Relaxed structures from a DFT study of Ta at the (10-12)[1-210] symmetric tilt grain boundary in hcp Ru

They can include metastable forms and reference structures, such as a clean host or a free molecule. Learned potentials proposed many of the starting structures, and made any amorphous part.

A periodic cell (Ru127Ta), relaxed in r2SCAN with the first 24 atoms held:
128
Lattice="5.4082 6.3328 0 -5.4082 6.3328 0 0 0 25.3881" pbc="T T T"
Ru 0 1.257 0
Ru -2.704 3.847 0
Ru 0 3.847 0
Ru 2.704 3.847 0
Ru -2.704 7.59 0
Ru 0 7.59 0
Ru 2.704 7.59 0
Ru 0 10.18 0
Ru -4.056 5.699 1.309
Ru -1.352 5.699 1.309
Ru 1.352 5.699 1.309
Ru 4.056 5.699 1.309
Ru -1.352 2.967 1.952
Ru 1.352 2.968 1.952
Ru -1.352 9.3 1.952
Ru 1.352 9.3 1.952
Ru -1.352 2.967 23.436
Ru 1.352 2.968 23.436
Ru -1.352 9.3 23.436
Ru 1.352 9.3 23.436
Ru -4.056 5.699 24.079
Ru -1.352 5.699 24.079
Ru 1.352 5.699 24.079
Ru 4.056 5.699 24.079
Ru 0 0.972 2.917
Ru -2.704 7.304 2.918
Ru 0 7.305 2.917
Ru 2.705 7.304 2.916
Ru -2.704 4.725 3.442
Ru 0 4.724 3.442
Ru 2.705 4.724 3.441
Ru 0.001 11.057 3.442
Ru -1.352 2.734 4.527
Ru 1.352 2.732 4.53
Ru -1.352 9.065 4.53
Ru 1.352 9.067 4.527
Ru -4.055 6.476 5.02
Ru -1.353 6.476 5.02
Ru 1.353 6.476 5.019
Ru 4.057 6.476 5.019
Ru -2.703 4.458 6.075
Ru 0 4.462 6.071
Ru 2.705 4.462 6.069
Ru 0.002 10.794 6.07
Ru 0.001 1.861 6.616
Ru -2.703 8.195 6.617
Ru 0.001 8.194 6.616
Ru 2.705 8.195 6.616
Ru -4.054 6.181 7.665
Ru -1.352 6.181 7.665
Ru 1.349 6.187 7.655
Ru 4.062 6.188 7.655
Ru -1.35 3.591 8.161
Ru 1.357 3.593 8.156
Ru -1.353 9.926 8.156
Ru 1.355 9.924 8.16
Ru 0.004 1.595 9.23
Ru -2.702 7.93 9.247
Ru 0 7.929 9.23
Ru 2.706 7.923 9.25
Ru -2.702 5.349 9.774
Ru 2.706 5.349 9.758
Ru 0.008 5.352 9.769
Ru -0.004 11.685 9.77
Ru -1.348 3.366 10.746
Ru 1.346 3.351 10.734
Ru -1.343 9.683 10.734
Ru 1.351 9.699 10.746
Ru 1.338 7.01 11.337
Ru 4.075 7.01 11.337
Ru -4.063 6.945 11.379
Ru -1.34 6.945 11.379
Ru 0.016 2.474 12.695
Ru 0.017 5.049 12.69
Ta 2.71 5.048 12.693
Ru -2.699 5.056 12.691
Ru -2.701 8.778 12.695
Ru -0.009 8.807 12.695
Ru 2.707 8.805 12.694
Ru -0.007 11.382 12.689
Ru -4.064 6.942 14.008
Ru -1.34 6.942 14.008
Ru 1.337 7.008 14.049
Ru 4.076 7.008 14.049
Ru -1.347 3.368 14.642
Ru 1.352 9.701 14.642
Ru 1.346 3.353 14.654
Ru -1.341 9.685 14.655
Ru -2.702 5.35 15.616
Ru 0.008 5.353 15.622
Ru 2.706 5.35 15.632
Ru -0.004 11.686 15.622
Ru -2.702 7.932 16.138
Ru 2.706 7.924 16.136
Ru 0.004 1.596 16.156
Ru 0.001 7.93 16.156
Ru -1.352 3.591 17.228
Ru 1.356 3.594 17.232
Ru -1.354 9.926 17.232
Ru 1.353 9.924 17.228
Ru -4.053 6.183 17.723
Ru -1.352 6.183 17.723
Ru 1.349 6.189 17.733
Ru 4.062 6.19 17.733
Ru 0.001 1.861 18.773
Ru -2.703 8.195 18.772
Ru 0.002 8.194 18.773
Ru 2.705 8.196 18.772
Ru -2.703 4.458 19.311
Ru 0 4.463 19.316
Ru 2.705 4.463 19.318
Ru 0.002 10.796 19.316
Ru -4.054 6.475 20.368
Ru -1.353 6.475 20.368
Ru 1.353 6.475 20.369
Ru 4.057 6.474 20.369
Ru -1.351 2.734 20.86
Ru 1.353 2.733 20.858
Ru -1.351 9.066 20.858
Ru 1.353 9.067 20.86
Ru -2.703 4.725 21.947
Ru 0 4.724 21.946
Ru 2.705 4.724 21.948
Ru 0.001 11.057 21.946
Ru 0.001 0.973 22.469
Ru -2.704 7.304 22.468
Ru 0 7.305 22.469
Ru 2.704 7.305 22.47

A periodic cell (Ru127Ta), relaxed in r2SCAN with the first 24 atoms held:
128
Lattice="5.4082 6.3328 0 -5.4082 6.3328 0 0 0 25.3881" pbc="T T T"
Ru 0 1.257 0
Ru -2.704 3.847 0
Ru 0 3.847 0
Ru 2.704 3.847 0
Ru -2.704 7.59 0
Ru 0 7.59 0
Ru 2.704 7.59 0
Ru 0 10.18 0
Ru -4.056 5.699 1.309
Ru -1.352 5.699 1.309
Ru 1.352 5.699 1.309
Ru 4.056 5.699 1.309
Ru -1.352 2.967 1.952
Ru 1.352 2.968 1.952
Ru -1.352 9.3 1.952
Ru 1.352 9.3 1.952
Ru -1.352 2.967 23.436
Ru 1.352 2.968 23.436
Ru -1.352 9.3 23.436
Ru 1.352 9.3 23.436
Ru -4.056 5.699 24.079
Ru -1.352 5.699 24.079
Ru 1.352 5.699 24.079
Ru 4.056 5.699 24.079
Ru -0.001 0.974 2.914
Ru -2.704 7.305 2.915
Ru 0.002 7.306 2.914
Ru 2.704 7.301 2.926
Ru -2.704 4.726 3.443
Ru 0.001 4.724 3.443
Ru 2.705 4.729 3.445
Ru 0 11.057 3.443
Ru -1.352 2.733 4.529
Ru 1.344 2.747 4.525
Ru -1.344 9.08 4.525
Ru 1.352 9.066 4.529
Ru -4.055 6.487 5.016
Ru -1.352 6.488 5.015
Ru 1.354 6.477 5.023
Ru 4.056 6.477 5.023
Ru -2.703 4.472 6.074
Ru -0.006 4.468 6.057
Ru 2.705 4.456 6.081
Ru 0.008 10.801 6.057
Ru 0.007 1.874 6.622
Ru -2.703 8.205 6.6
Ru -0.005 8.207 6.622
Ru 2.705 8.204 6.623
Ru -4.073 6.18 7.657
Ru -1.333 6.18 7.656
Ru 1.353 6.206 7.665
Ru 4.058 6.206 7.665
Ru -1.351 3.597 8.165
Ru 1.337 3.622 8.152
Ru 1.354 9.93 8.165
Ru -1.334 9.955 8.153
Ru -0.024 1.601 9.251
Ta -2.701 7.937 9.289
Ru 0.028 7.934 9.251
Ru 2.706 7.94 9.266
Ru -2.703 5.327 9.794
Ru -0.01 5.37 9.764
Ru 2.706 5.363 9.766
Ru 0.014 11.703 9.762
Ru -1.339 3.354 10.757
Ru 1.346 3.402 10.77
Ru -1.343 9.735 10.771
Ru 1.341 9.687 10.756
Ru -4.084 6.929 11.429
Ru -1.319 6.93 11.43
Ru 1.349 6.94 11.401
Ru 4.065 6.94 11.401
Ru 0.001 2.465 12.703
Ru 2.709 5.039 12.726
Ru -2.7 5.065 12.68
Ru -2.702 8.789 12.692
Ru 0.006 8.798 12.704
Ru 2.707 8.8 12.7
Ru 0.004 5.047 12.751
Ru 0.005 11.379 12.753
Ru -4.05 6.952 14.034
Ru -1.353 6.951 14.034
Ru 1.357 6.954 14.024
Ru 4.056 6.955 14.024
Ru -1.35 3.34 14.656
Ru 1.358 3.339 14.653
Ru -1.354 9.672 14.652
Ru 1.355 9.673 14.657
Ru -2.702 5.336 15.631
Ru 0.003 5.335 15.624
Ru 2.706 5.338 15.622
Ru 0.001 11.668 15.624
Ru -0.001 1.589 16.149
Ru 0.004 7.922 16.149
Ru -2.702 7.918 16.151
Ru 2.706 7.92 16.151
Ru -1.351 3.583 17.235
Ru 1.353 3.582 17.232
Ru -1.351 9.915 17.232
Ru 1.353 9.915 17.235
Ru -4.055 6.174 17.729
Ru -1.35 6.174 17.729
Ru 1.354 6.175 17.728
Ru 4.057 6.174 17.728
Ru 0.002 1.853 18.778
Ru -2.703 8.187 18.78
Ru 0.001 8.186 18.778
Ru 2.705 8.187 18.78
Ru -2.703 4.455 19.318
Ru 0.001 4.455 19.318
Ru 2.705 4.454 19.316
Ru 0 10.788 19.318
Ru -4.055 6.468 20.369
Ru -1.351 6.468 20.369
Ru 1.353 6.467 20.368
Ru 4.057 6.468 20.368
Ru -1.351 2.728 20.861
Ru 1.353 2.728 20.861
Ru -1.351 9.061 20.861
Ru 1.353 9.061 20.861
Ru -2.704 4.72 21.948
Ru 0.001 4.721 21.948
Ru 2.705 4.72 21.948
Ru 0.001 11.053 21.949
Ru 0.001 0.97 22.469
Ru -2.704 7.303 22.47
Ru 0.001 7.303 22.47
Ru 2.704 7.303 22.47

A periodic cell (Ru127Ta), relaxed in r2SCAN with the first 24 atoms held:
128
Lattice="5.4082 6.3328 0 -5.4082 6.3328 0 0 0 25.3881" pbc="T T T"
Ru 0 1.257 0
Ru -2.704 3.847 0
Ru 0 3.847 0
Ru 2.704 3.847 0
Ru -2.704 7.59 0
Ru 0 7.59 0
Ru 2.704 7.59 0
Ru 0 10.18 0
Ru -4.056 5.699 1.309
Ru -1.352 5.699 1.309
Ru 1.352 5.699 1.309
Ru 4.056 5.699 1.309
Ru -1.352 2.967 1.952
Ru 1.352 2.968 1.952
Ru -1.352 9.3 1.952
Ru 1.352 9.3 1.952
Ru -1.352 2.967 23.436
Ru 1.352 2.968 23.436
Ru -1.352 9.3 23.436
Ru 1.352 9.3 23.436
Ru -4.056 5.699 24.079
Ru -1.352 5.699 24.079
Ru 1.352 5.699 24.079
Ru 4.056 5.699 24.079
Ru 0.003 0.973 2.913
Ru -2.704 7.304 2.915
Ru -0.002 7.306 2.913
Ru 2.705 7.304 2.919
Ru -2.703 4.718 3.45
Ru 0 4.724 3.441
Ru 2.705 4.722 3.443
Ru 0.002 11.057 3.441
Ru -1.354 2.73 4.527
Ru 1.353 2.732 4.527
Ru -1.353 9.065 4.526
Ru 1.354 9.062 4.528
Ru -4.056 6.475 5.018
Ru -1.351 6.475 5.018
Ru 1.355 6.477 5.011
Ru 4.055 6.478 5.011
Ru -2.703 4.463 6.071
Ru 0 4.461 6.07
Ru 2.705 4.467 6.078
Ru 0.002 10.794 6.07
Ru 0.003 1.872 6.61
Ru -2.703 8.198 6.618
Ru 0 8.204 6.61
Ru 2.705 8.182 6.627
Ru 1.337 6.184 7.644
Ru 4.074 6.183 7.644
Ru -4.053 6.184 7.665
Ru -1.351 6.184 7.665
Ru 1.349 3.57 8.149
Ru -1.345 9.903 8.15
Ru -1.339 3.597 8.155
Ru 1.343 9.93 8.155
Ru 2.706 7.963 9.245
Ru -0.004 1.586 9.254
Ru -2.702 7.94 9.256
Ru 0.008 7.919 9.254
Ru -2.702 5.347 9.781
Ru -0.037 5.353 9.779
Ta 2.706 5.354 9.793
Ru 0.041 11.686 9.779
Ru -1.346 3.343 10.749
Ru 1.349 9.675 10.748
Ru 1.34 3.333 10.758
Ru -1.338 9.666 10.759
Ru -4.058 6.946 11.401
Ru -1.345 6.948 11.401
Ru 1.321 6.973 11.409
Ru 4.093 6.974 11.408
Ru -0.003 2.483 12.72
Ru 2.708 5.045 12.728
Ru -2.7 5.069 12.704
Ru 0.003 5.068 12.714
Ru -2.701 8.801 12.698
Ru 0.01 8.816 12.719
Ru 2.707 8.809 12.701
Ru 0.004 11.401 12.715
Ru -4.055 6.957 14.016
Ru -1.349 6.957 14.017
Ru 1.355 6.956 14.025
Ru 4.057 6.956 14.025
Ru -1.354 3.356 14.66
Ru 1.362 3.357 14.656
Ru -1.358 9.69 14.656
Ru 1.358 9.689 14.66
Ru -2.702 5.352 15.625
Ru 0.001 5.351 15.627
Ru 2.706 5.356 15.633
Ru 0.002 11.684 15.627
Ru -2.703 7.933 16.146
Ru 0.003 7.934 16.15
Ru 2.705 7.934 16.149
Ru 0 1.601 16.15
Ru -1.351 3.59 17.235
Ru 1.353 3.591 17.235
Ru -1.351 9.924 17.235
Ru 1.353 9.923 17.235
Ru -4.055 6.183 17.727
Ru -1.35 6.183 17.727
Ru 1.352 6.183 17.729
Ru 4.059 6.183 17.729
Ru 0.002 1.862 18.779
Ru -2.703 8.194 18.777
Ru 0.001 8.195 18.779
Ru 2.705 8.195 18.78
Ru -2.703 4.462 19.319
Ru 0.001 4.463 19.32
Ru 2.705 4.462 19.319
Ru 0.001 10.796 19.32
Ru -4.055 6.473 20.368
Ru -1.352 6.473 20.369
Ru 1.353 6.473 20.369
Ru 4.057 6.473 20.369
Ru -1.351 2.733 20.862
Ru 1.353 2.733 20.861
Ru -1.351 9.065 20.861
Ru 1.353 9.066 20.861
Ru -2.703 4.724 21.95
Ru 0.001 4.724 21.949
Ru 2.705 4.724 21.949
Ru 0 11.057 21.949
Ru 0 0.972 22.47
Ru -2.704 7.305 22.47
Ru 0 7.305 22.47
Ru 2.704 7.305 22.471

A periodic cell (Ru127Ta), relaxed in r2SCAN with the first 24 atoms held:
128
Lattice="5.4082 6.3328 0 -5.4082 6.3328 0 0 0 25.3881" pbc="T T T"
Ru 0 1.257 0
Ru -2.704 3.847 0
Ru 0 3.847 0
Ru 2.704 3.847 0
Ru -2.704 7.59 0
Ru 0 7.59 0
Ru 2.704 7.59 0
Ru 0 10.18 0
Ru -4.056 5.699 1.309
Ru -1.352 5.699 1.309
Ru 1.352 5.699 1.309
Ru 4.056 5.699 1.309
Ru -1.352 2.967 1.952
Ru 1.352 2.968 1.952
Ru -1.352 9.3 1.952
Ru 1.352 9.3 1.952
Ru -1.352 2.967 23.436
Ru 1.352 2.968 23.436
Ru -1.352 9.3 23.436
Ru 1.352 9.3 23.436
Ru -4.056 5.699 24.079
Ru -1.352 5.699 24.079
Ru 1.352 5.699 24.079
Ru 4.056 5.699 24.079
Ru 0.001 0.974 2.915
Ru -2.704 7.307 2.916
Ru 0.001 7.307 2.916
Ru 2.704 7.307 2.916
Ru -2.703 4.728 3.44
Ru 0 4.728 3.441
Ru 2.705 4.727 3.439
Ru 0 11.06 3.439
Ru -1.352 2.736 4.527
Ru 1.351 2.737 4.525
Ru -1.352 9.068 4.528
Ru 1.353 9.07 4.525
Ru -4.056 6.48 5.016
Ru -1.351 6.476 5.017
Ru 1.353 6.481 5.016
Ru 4.057 6.476 5.023
Ru -2.7 4.469 6.067
Ru -0.002 4.468 6.067
Ru 2.709 4.467 6.067
Ru -0.002 10.8 6.067
Ru 0.001 1.868 6.611
Ru -2.702 8.206 6.609
Ru 0.001 8.206 6.609
Ru 2.706 8.2 6.611
Ru -4.059 6.191 7.653
Ru -1.351 6.189 7.663
Ru 1.358 6.191 7.653
Ru 4.058 6.189 7.664
Ru 1.356 3.602 8.147
Ru 1.352 9.935 8.147
Ru -1.35 3.6 8.163
Ru -1.35 9.921 8.166
Ru 0.001 1.613 9.248
Ru 2.707 7.946 9.247
Ru -2.712 7.951 9.235
Ru 0.013 7.951 9.235
Ru -2.724 5.342 9.739
Ru 0.023 5.343 9.739
Ru 2.694 5.363 9.757
Ru 0.015 11.697 9.757
Ru 1.352 3.354 10.74
Ru -1.35 9.722 10.748
Ru 1.354 9.686 10.74
Ru -1.35 3.376 10.76
Ta -1.35 6.895 11.381
Ru -4.091 6.956 11.395
Ru 1.392 6.956 11.395
Ru 4.059 6.955 11.387
Ru 0.019 2.469 12.703
Ru 2.721 5.078 12.703
Ru -2.726 8.809 12.695
Ru 0.028 8.809 12.696
Ru 2.692 8.802 12.702
Ru -0.009 11.41 12.704
Ru -2.733 5.038 12.778
Ru 0.037 5.037 12.778
Ru -4.05 6.952 14.013
Ru 1.351 6.952 14.013
Ru 4.058 6.959 14.016
Ru -1.35 6.98 14.059
Ru -1.35 3.35 14.649
Ru -1.35 9.657 14.647
Ru 1.353 3.346 14.671
Ru 1.356 9.679 14.671
Ru -2.702 5.343 15.625
Ru 0.002 5.343 15.625
Ru 2.712 5.339 15.62
Ru -0.004 11.672 15.62
Ru 0.003 1.589 16.149
Ru 2.705 7.922 16.149
Ru -2.709 7.933 16.159
Ru 0.008 7.933 16.159
Ru -1.351 3.585 17.229
Ru 1.353 3.582 17.236
Ru -1.351 9.924 17.236
Ru 1.353 9.914 17.236
Ru -4.058 6.177 17.729
Ru -1.351 6.177 17.733
Ru 1.357 6.177 17.729
Ru 4.058 6.173 17.722
Ru 0 1.857 18.78
Ru -2.704 8.189 18.782
Ru 0.002 8.19 18.782
Ru 2.707 8.19 18.779
Ru -2.702 4.459 19.316
Ru 0 4.459 19.317
Ru 2.704 4.457 19.319
Ru 0.002 10.79 19.319
Ru -4.056 6.469 20.368
Ru -1.351 6.469 20.37
Ru 1.353 6.469 20.368
Ru 4.057 6.471 20.37
Ru -1.351 2.728 20.862
Ru 1.353 2.73 20.862
Ru -1.351 9.062 20.863
Ru 1.353 9.062 20.862
Ru -2.704 4.722 21.948
Ru 0.001 4.722 21.948
Ru 2.705 4.722 21.948
Ru 0.001 11.055 21.948
Ru 0 0.972 22.472
Ru -2.704 7.304 22.47
Ru 0 7.304 22.47
Ru 2.705 7.304 22.472

A periodic cell (Ru127Ta), relaxed in r2SCAN with the first 24 atoms held:
128
Lattice="5.4082 6.3328 0 -5.4082 6.3328 0 0 0 25.3881" pbc="T T T"
Ru 0 1.257 0
Ru -2.704 3.847 0
Ru 0 3.847 0
Ru 2.704 3.847 0
Ru -2.704 7.59 0
Ru 0 7.59 0
Ru 2.704 7.59 0
Ru 0 10.18 0
Ru -4.056 5.699 1.309
Ru -1.352 5.699 1.309
Ru 1.352 5.699 1.309
Ru 4.056 5.699 1.309
Ru -1.352 2.967 1.952
Ru 1.352 2.968 1.952
Ru -1.352 9.3 1.952
Ru 1.352 9.3 1.952
Ru -1.352 2.967 23.436
Ru 1.352 2.968 23.436
Ru -1.352 9.3 23.436
Ru 1.352 9.3 23.436
Ru -4.056 5.699 24.079
Ru -1.352 5.699 24.079
Ru 1.352 5.699 24.079
Ru 4.056 5.699 24.079
Ru 0.001 0.972 2.917
Ru -2.702 7.306 2.919
Ru -0.001 7.306 2.919
Ru 2.704 7.304 2.917
Ru -2.702 4.724 3.441
Ru -0.001 4.724 3.441
Ru 2.704 4.725 3.44
Ru 0.001 11.057 3.44
Ru -1.352 2.728 4.533
Ru 1.35 2.732 4.527
Ru -1.352 9.063 4.525
Ru 1.354 9.065 4.528
Ru -4.056 6.474 5.017
Ru -1.351 6.474 5.023
Ru 1.354 6.474 5.017
Ru 4.057 6.475 5.021
Ru -2.704 4.461 6.072
Ru 0.002 4.46 6.071
Ru 2.695 4.474 6.064
Ru 0.012 10.807 6.064
Ru 0.002 1.862 6.619
Ru -2.702 8.202 6.612
Ru 0 8.201 6.612
Ru 2.705 8.195 6.619
Ru -4.049 6.181 7.647
Ru 1.347 6.181 7.647
Ru -1.35 6.186 7.667
Ru 4.057 6.173 7.67
Ru -1.35 9.925 8.137
Ru -1.35 3.594 8.163
Ru 1.362 3.589 8.162
Ru 1.347 9.922 8.162
Ru 0 1.614 9.249
Ru -2.725 7.919 9.242
Ru 0.025 7.919 9.241
Ru 2.709 7.947 9.249
Ru -2.704 5.352 9.768
Ru 0.004 5.352 9.768
Ru 2.677 5.378 9.754
Ru 0.031 11.711 9.754
Ru 1.321 3.344 10.743
Ru 1.386 9.677 10.743
Ru -1.351 3.356 10.758
Ta -1.35 9.737 10.77
Ru -1.349 6.91 11.386
Ru 4.059 6.933 11.392
Ru -4.053 6.955 11.391
Ru 1.356 6.955 11.391
Ru 0.008 2.464 12.708
Ru -2.702 5.051 12.72
Ru 0.008 5.051 12.721
Ru 2.7 5.07 12.741
Ru -2.719 8.793 12.72
Ru 0.021 8.793 12.72
Ru 2.703 8.796 12.708
Ru 0.014 11.403 12.742
Ru -4.058 6.959 14.029
Ru -1.349 6.958 13.997
Ru 1.358 6.959 14.029
Ru 4.058 6.952 14.016
Ru -1.35 9.683 14.648
Ru -1.35 3.356 14.652
Ru 1.345 3.359 14.662
Ru 1.364 9.691 14.662
Ru -2.698 5.349 15.628
Ru -0.002 5.349 15.628
Ru 2.708 5.35 15.625
Ru 0 11.683 15.625
Ru -2.702 7.93 16.146
Ru 0.002 7.93 16.146
Ru 0 1.597 16.152
Ru 2.708 7.93 16.152
Ru -1.351 3.59 17.231
Ru 1.353 3.591 17.236
Ru -1.351 9.917 17.229
Ru 1.353 9.924 17.236
Ru -4.055 6.183 17.727
Ru -1.351 6.184 17.728
Ru 1.354 6.182 17.727
Ru 4.058 6.182 17.73
Ru 0.001 1.861 18.779
Ru -2.702 8.195 18.777
Ru 0.001 8.195 18.777
Ru 2.706 8.194 18.779
Ru -2.703 4.462 19.319
Ru 0.001 4.462 19.319
Ru 2.705 4.461 19.317
Ru 0.001 10.794 19.317
Ru -4.055 6.473 20.369
Ru -1.351 6.473 20.368
Ru 1.353 6.473 20.369
Ru 4.057 6.472 20.369
Ru -1.351 2.731 20.86
Ru 1.353 2.732 20.86
Ru -1.351 9.065 20.861
Ru 1.353 9.065 20.86
Ru -2.703 4.723 21.948
Ru 0.001 4.723 21.948
Ru 2.705 4.723 21.948
Ru 0.001 11.056 21.948
Ru 0.001 0.972 22.471
Ru -2.704 7.305 22.47
Ru 0.001 7.304 22.47
Ru 2.704 7.304 22.47

A periodic cell (Ru127Ta), relaxed in r2SCAN with the first 24 atoms held:
128
Lattice="5.4082 6.3328 0 -5.4082 6.3328 0 0 0 25.3881" pbc="T T T"
Ru 0 1.257 0
Ru -2.704 3.847 0
Ru 0 3.847 0
Ru 2.704 3.847 0
Ru -2.704 7.59 0
Ru 0 7.59 0
Ru 2.704 7.59 0
Ru 0 10.18 0
Ru -4.056 5.699 1.309
Ru -1.352 5.699 1.309
Ru 1.352 5.699 1.309
Ru 4.056 5.699 1.309
Ru -1.352 2.967 1.952
Ru 1.352 2.968 1.952
Ru -1.352 9.3 1.952
Ru 1.352 9.3 1.952
Ru -1.352 2.967 23.436
Ru 1.352 2.968 23.436
Ru -1.352 9.3 23.436
Ru 1.352 9.3 23.436
Ru -4.056 5.699 24.079
Ru -1.352 5.699 24.079
Ru 1.352 5.699 24.079
Ru 4.056 5.699 24.079
Ru 0 0.972 2.917
Ru -2.704 7.305 2.916
Ru 0.001 7.305 2.917
Ru 2.704 7.305 2.916
Ru -2.704 4.724 3.439
Ru 0 4.725 3.441
Ru 2.704 4.724 3.441
Ru 0.001 11.057 3.441
Ru -1.352 2.733 4.527
Ru 1.352 2.732 4.528
Ru -1.352 9.065 4.528
Ru 1.352 9.065 4.527
Ru -4.055 6.476 5.019
Ru -1.352 6.476 5.019
Ru 1.355 6.474 5.019
Ru 4.055 6.474 5.019
Ru -2.703 4.463 6.067
Ru -0.001 4.464 6.066
Ru 2.706 4.46 6.072
Ru 0.003 10.797 6.066
Ru 0.001 1.862 6.612
Ru -2.703 8.193 6.615
Ru 0.001 8.195 6.612
Ru 2.705 8.194 6.617
Ru -4.053 6.184 7.658
Ru -1.353 6.184 7.658
Ru 1.355 6.181 7.66
Ru 4.056 6.181 7.66
Ru -1.35 3.589 8.15
Ru 1.358 3.594 8.149
Ru -1.354 9.927 8.149
Ru 1.354 9.921 8.15
Ru 0.004 1.598 9.244
Ru 0 7.931 9.243
Ru 2.706 7.931 9.242
Ru -2.702 7.947 9.263
Ru 2.706 5.343 9.767
Ru -2.702 5.361 9.766
Ru 0.003 5.36 9.752
Ru -0.001 11.693 9.752
Ru -1.353 3.364 10.728
Ru 1.325 3.36 10.732
Ru -1.321 9.692 10.732
Ru 1.356 9.697 10.728
Ru -4.074 6.929 11.376
Ru -1.329 6.929 11.376
Ru 1.345 6.958 11.373
Ru 4.069 6.958 11.373
Ru -0.072 2.469 12.695
Ru 0.021 5.04 12.69
Ru -2.7 5.073 12.691
Ru 2.709 5.108 12.69
Ta -2.702 8.801 12.695
Ru 0.078 8.802 12.695
Ru 2.707 8.807 12.695
Ru -0.012 11.373 12.691
Ru -4.075 6.927 14.01
Ru -1.329 6.927 14.01
Ru 1.344 6.954 14.012
Ru 4.068 6.955 14.013
Ru -1.352 3.367 14.66
Ru 1.326 3.363 14.656
Ru -1.321 9.695 14.656
Ru 1.357 9.7 14.66
Ru 2.706 5.345 15.624
Ru -2.702 5.363 15.624
Ru 0.004 5.362 15.638
Ru 0 11.695 15.638
Ru 0.003 1.6 16.142
Ru -2.702 7.949 16.123
Ru 0.001 7.933 16.142
Ru 2.706 7.933 16.144
Ru -1.351 3.589 17.238
Ru 1.357 3.595 17.239
Ru -1.355 9.928 17.239
Ru 1.353 9.922 17.238
Ru -4.053 6.187 17.73
Ru -1.353 6.187 17.73
Ru 1.355 6.184 17.728
Ru 4.056 6.184 17.728
Ru 0.001 1.862 18.777
Ru -2.703 8.193 18.774
Ru 0.002 8.195 18.777
Ru 2.706 8.194 18.772
Ru -2.703 4.464 19.32
Ru -0.001 4.465 19.321
Ru 2.705 4.461 19.315
Ru 0.003 10.798 19.32
Ru -4.055 6.475 20.369
Ru -1.351 6.475 20.368
Ru 1.355 6.473 20.369
Ru 4.055 6.473 20.369
Ru -1.351 2.733 20.861
Ru 1.353 2.733 20.86
Ru -1.351 9.066 20.86
Ru 1.353 9.066 20.861
Ru -2.704 4.724 21.95
Ru 0.001 4.724 21.948
Ru 2.705 4.724 21.948
Ru 0.001 11.057 21.948
Ru 0 0.972 22.469
Ru -2.704 7.305 22.47
Ru 0.001 7.305 22.47
Ru 2.704 7.305 22.47

A slab (Ru127Ta), relaxed in r2SCAN with the first 24 atoms held:
128
Lattice="5.4082 6.3328 0 -5.4082 6.3328 0 0 0 37.48" pbc="T T F"
Ru -1.355 2.979 18.369
Ru 1.349 2.979 18.369
Ru -1.355 9.312 18.369
Ru 1.349 9.312 18.369
Ru -4.059 5.704 19.002
Ru -1.355 5.704 19.002
Ru 1.349 5.704 19.002
Ru 4.053 5.704 19.002
Ru -0.003 1.263 20.306
Ru -2.707 3.853 20.322
Ru -0.003 3.853 20.322
Ru 2.701 3.853 20.322
Ru -2.707 7.596 20.306
Ru -0.003 7.596 20.306
Ru 2.701 7.596 20.306
Ru -0.003 10.186 20.322
Ru -4.059 5.711 21.623
Ru -1.355 5.711 21.623
Ru 1.349 5.712 21.623
Ru 4.053 5.711 21.623
Ru -1.355 2.977 22.276
Ru 1.349 2.977 22.276
Ru -1.355 9.31 22.276
Ru 1.349 9.31 22.276
Ru 1.336 6.811 6.449
Ru 4.065 6.812 6.448
Ru -4.078 6.757 6.479
Ru -1.338 6.758 6.479
Ru 0.023 2.46 7.442
Ru -2.706 8.703 7.433
Ru 2.703 8.748 7.44
Ru -0.024 8.793 7.441
Ta 2.705 5.001 7.765
Ru -2.704 5.074 7.909
Ru -0.023 5.079 7.922
Ru 0.023 11.412 7.921
Ru 4.058 7.085 8.95
Ru -4.063 7.068 8.954
Ru -1.348 7.069 8.955
Ru 1.347 7.085 8.951
Ru -1.349 3.346 9.516
Ru 1.334 3.323 9.517
Ru -1.337 9.656 9.517
Ru 1.346 9.678 9.517
Ru -2.706 5.321 10.534
Ru 0.006 5.331 10.54
Ru 2.702 5.335 10.536
Ru -0.009 11.664 10.54
Ru 0.002 1.597 11.086
Ru -2.705 7.929 11.076
Ru -0.005 7.929 11.086
Ru 2.703 7.917 11.06
Ru -1.355 3.611 12.138
Ru 1.353 3.619 12.143
Ru 1.351 9.944 12.138
Ru -1.357 9.951 12.143
Ru -4.058 6.194 12.647
Ru -1.354 6.194 12.647
Ru 1.345 6.205 12.652
Ru 4.059 6.205 12.652
Ru -0.003 1.87 13.697
Ru -2.706 8.205 13.699
Ru -0.002 8.202 13.697
Ru 2.701 8.204 13.695
Ru -2.706 4.459 14.225
Ru -0.003 4.468 14.235
Ru 2.702 4.466 14.236
Ru -0.001 10.8 14.235
Ru -4.058 6.485 15.29
Ru -1.356 6.485 15.289
Ru 1.348 6.484 15.288
Ru 4.055 6.484 15.287
Ru -1.355 2.741 15.786
Ru 1.349 2.741 15.786
Ru -1.355 9.074 15.786
Ru 1.35 9.074 15.786
Ru -2.706 4.732 16.862
Ru -0.002 4.731 16.863
Ru 2.702 4.729 16.863
Ru -0.002 11.063 16.863
Ru -0.004 0.981 17.4
Ru -2.707 7.312 17.396
Ru -0.002 7.314 17.4
Ru 2.701 7.313 17.397
Ru -0.003 0.98 23.232
Ru -2.707 7.313 23.231
Ru -0.003 7.313 23.232
Ru 2.701 7.313 23.231
Ru -2.706 4.731 23.766
Ru -0.002 4.731 23.766
Ru 2.702 4.731 23.766
Ru -0.002 11.063 23.766
Ru -1.354 2.743 24.86
Ru 1.35 2.743 24.86
Ru -1.354 9.075 24.86
Ru 1.35 9.075 24.86
Ru -4.058 6.49 25.33
Ru -1.354 6.49 25.33
Ru 1.35 6.49 25.33
Ru 4.054 6.49 25.33
Ru -2.706 4.472 26.396
Ru -0.002 4.472 26.396
Ru 2.702 4.472 26.396
Ru -0.002 10.805 26.396
Ru -0.002 1.861 26.942
Ru -2.706 8.194 26.942
Ru -0.002 8.194 26.942
Ru 2.702 8.194 26.942
Ru -4.057 6.204 27.968
Ru -1.353 6.204 27.968
Ru 1.351 6.204 27.968
Ru 4.055 6.204 27.968
Ru -1.355 3.608 28.525
Ru 1.35 3.608 28.525
Ru -1.354 9.941 28.525
Ru 1.35 9.941 28.525
Ru -0.002 1.622 29.576
Ru -2.706 7.955 29.576
Ru -0.002 7.954 29.576
Ru 2.702 7.954 29.576
Ru -2.705 5.313 30.031
Ru -0.001 5.313 30.031
Ru 2.703 5.313 30.031
Ru -0.001 11.646 30.031
Ru -1.354 3.325 30.985
Ru 1.35 3.325 30.985
Ru -1.354 9.658 30.985
Ru 1.35 9.658 30.985
